Relaxed crystal structures

RbSbBrF3 (P-1), relaxed in r2SCAN:
{"group": "P-1", "cell": {"a": 4.495, "b": 7.7, "c": 8.97, "alpha": 110.45, "beta": 100.05, "gamma": 104.08}, "sites": [["Rb", "2i", 0.0148, 0.189, 0.3504], ["Sb", "2i", 0.314, 0.6608, 0.2079], ["Br", "2i", 0.4371, 0.2676, 0.0715], ["F", "2i", 0.2209, 0.2583, 0.6987], ["F", "2i", 0.305, 0.6233, 0.415], ["F", "2i", 0.3962, 0.9446, 0.3189]]}

RbTlAlF5 (Pmmm), relaxed in r2SCAN:
{"group": "Pmmm", "cell": {"a": 6.217, "b": 6.226, "c": 3.741}, "sites": [["Al", "1a", 0, 0, 0], ["F", "1c", 0, 0, 0.5], ["F", "4y", 0.2041, 0.203, 0], ["Rb", "1d", 0.5, 0, 0.5], ["Tl", "1g", 0, 0.5, 0.5]]}

RbPbYF6 (P-6), relaxed in r2SCAN:
{"group": "P-6", "cell": {"a": 6.562, "c": 3.58}, "sites": [["Y", "1a", 0, 0, 0], ["Rb", "1d", "1/3", "2/3", 0.5], ["Pb", "1f", "2/3", "1/3", 0.5], ["F", "3j", 0.6599, 0.0402, 0], ["F", "3k", 0.2264, -0.0002, 0.5]]}

RbPbLuF6 (P-6), relaxed in r2SCAN:
{"group": "P-6", "cell": {"a": 6.541, "c": 3.523}, "sites": [["Lu", "1a", 0, 0, 0], ["Rb", "1d", "1/3", "2/3", 0.5], ["Pb", "1f", "2/3", "1/3", 0.5], ["F", "3j", 0.6642, 0.0395, 0], ["F", "3k", 0.2231, -0.0021, 0.5]]}

RbBiCdF6 (P-6), relaxed in r2SCAN:
{"group": "P-6", "cell": {"a": 6.53, "c": 3.494}, "sites": [["Cd", "1a", 0, 0, 0], ["Rb", "1d", "1/3", "2/3", 0.5], ["Bi", "1f", "2/3", "1/3", 0.5], ["F", "3j", 0.6085, 0.0573, 0], ["F", "3k", 0.2505, 0.0309, 0.5]]}

RbSrBiF6 (P-6), relaxed in r2SCAN:
{"group": "P-6", "cell": {"a": 6.566, "c": 3.702}, "sites": [["Sr", "1a", 0, 0, 0], ["Rb", "1d", "1/3", "2/3", 0.5], ["Bi", "1f", "2/3", "1/3", 0.5], ["F", "3j", 0.6151, 0.0623, 0], ["F", "3k", 0.268, 0.0352, 0.5]]}

RbCaBiF6 (P-6), relaxed in r2SCAN:
{"group": "P-6", "cell": {"a": 6.494, "c": 3.563}, "sites": [["Ca", "1a", 0, 0, 0], ["Rb", "1d", "1/3", "2/3", 0.5], ["Bi", "1f", "2/3", "1/3", 0.5], ["F", "3j", 0.6159, 0.058, 0], ["F", "3k", 0.2547, 0.0309, 0.5]]}

RbBiHgF6 (P-6), relaxed in r2SCAN:
{"group": "P-6", "cell": {"a": 6.58, "c": 3.544}, "sites": [["Hg", "1a", 0, 0, 0], ["Rb", "1d", "1/3", "2/3", 0.5], ["Bi", "1f", "2/3", "1/3", 0.5], ["F", "3j", 0.6022, 0.0596, 0], ["F", "3k", 0.2553, 0.0349, 0.5]]}
